Relaxed structures from a DFT study of the gas-phase oxidative addition Ir(acac) + H2 → IrH2(acac); acac: acetylacetonate

They can include metastable forms and fragments. Learned potentials proposed many of the starting structures.

A free molecule (5 C, 9 H, 1 Ir and 2 O atoms, singlet), relaxed in ωB97X-D3(BJ):
17
pbc="F F F"
Ir 0.198 2.249 -1.097
C 1.875 -1.767 -1.133
H 1.644 -2.667 -0.549
H 2.931 -1.493 -0.985
H 1.74 -1.979 -2.205
C 1.009 -0.592 -0.756
O 1.236 0.482 -1.408
C 0.04 -0.734 0.251
H -0.044 -1.712 0.725
C -0.833 0.263 0.711
C -1.816 -0.052 1.81
H -2.838 0.138 1.448
H -1.737 -1.093 2.149
H -1.636 0.625 2.659
O -0.915 1.475 0.304
H -0.957 3.211 -1.505
H 0.105 3.648 -0.418
